Relaxed structures from a DFT study of gaseous Mo(CO)4(PMe3); name: tetracarbonyl(trimethylphosphine)molybdenum

They can include metastable forms and fragments. An ion may have rearranged or come apart. Learned potentials proposed many of the starting structures.

The neutral form of Mo(CO)4(PMe3) (7 C, 9 H, 1 Mo, 4 O and 1 P atoms, singlet), relaxed in ωB97X-D3(BJ):
22
pbc="F F F"
Mo -1.036 -1.323 0.501
C 0.616 -2.5 0.728
O 1.55 -3.162 0.774
C -0.935 -1.644 -1.388
O -0.849 -1.804 -2.534
C -2.66 -0.138 0.154
O -3.559 0.52 -0.12
C -2.232 -2.934 0.7
O -2.907 -3.862 0.746
C -0.199 1.85 -1.021
P 0.426 0.634 0.182
C 0.813 1.677 1.629
C 2.079 0.257 -0.482
H -1.152 2.265 -0.663
H -0.386 1.341 -1.977
H 0.519 2.67 -1.178
H -0.12 2.075 2.055
H 1.469 2.519 1.357
H 1.313 1.069 2.398
H 2.657 1.173 -0.675
H 2.627 -0.375 0.232
H 1.966 -0.307 -1.419

The cation of Mo(CO)4(PMe3) (7 C, 9 H, 1 Mo, 4 O and 1 P atoms, charge +1, doublet), relaxed in ωB97X-D3(BJ):
22
pbc="F F F"
Mo -1.044 -1.287 0.532
C 0.643 -2.388 0.98
O 1.589 -2.98 1.188
C -0.833 -1.693 -1.409
O -0.688 -1.886 -2.521
C -2.675 -0.1 0.103
O -3.553 0.563 -0.176
C -2.277 -3 0.761
O -2.924 -3.925 0.814
C -0.227 1.926 -1.044
P 0.44 0.665 0.071
C 0.79 1.545 1.621
C 2.065 0.266 -0.619
H -1.163 2.334 -0.635
H -0.44 1.481 -2.027
H 0.494 2.746 -1.173
H -0.146 1.907 2.072
H 1.443 2.409 1.425
H 1.295 0.875 2.331
H 2.654 1.184 -0.768
H 2.611 -0.403 0.061
H 1.947 -0.24 -1.589

The anion of Mo(CO)4(PMe3) (7 C, 9 H, 1 Mo, 4 O and 1 P atoms, charge -1, doublet), relaxed in ωB97X-D3(BJ):
22
pbc="F F F"
Mo 1.366 -1.111 -0.083
C 0.229 -2.347 -1.201
O -0.461 -3.025 -1.853
C 1.867 0.111 -1.479
O 2.147 0.872 -2.327
C 3.01 -2.211 -0.392
O 3.979 -2.813 -0.616
C 2.209 -0.123 1.463
O 2.659 0.482 2.354
C -1.849 -0.168 1.525
P -0.604 0.251 0.24
C -0.292 2.01 0.644
C -1.689 0.431 -1.224
H -1.349 -0.184 2.505
H -2.231 -1.18 1.325
H -2.689 0.546 1.55
H 0.267 2.064 1.59
H -1.224 2.592 0.731
H 0.342 2.438 -0.146
H -2.543 1.102 -1.033
H -1.085 0.824 -2.054
H -2.059 -0.562 -1.518
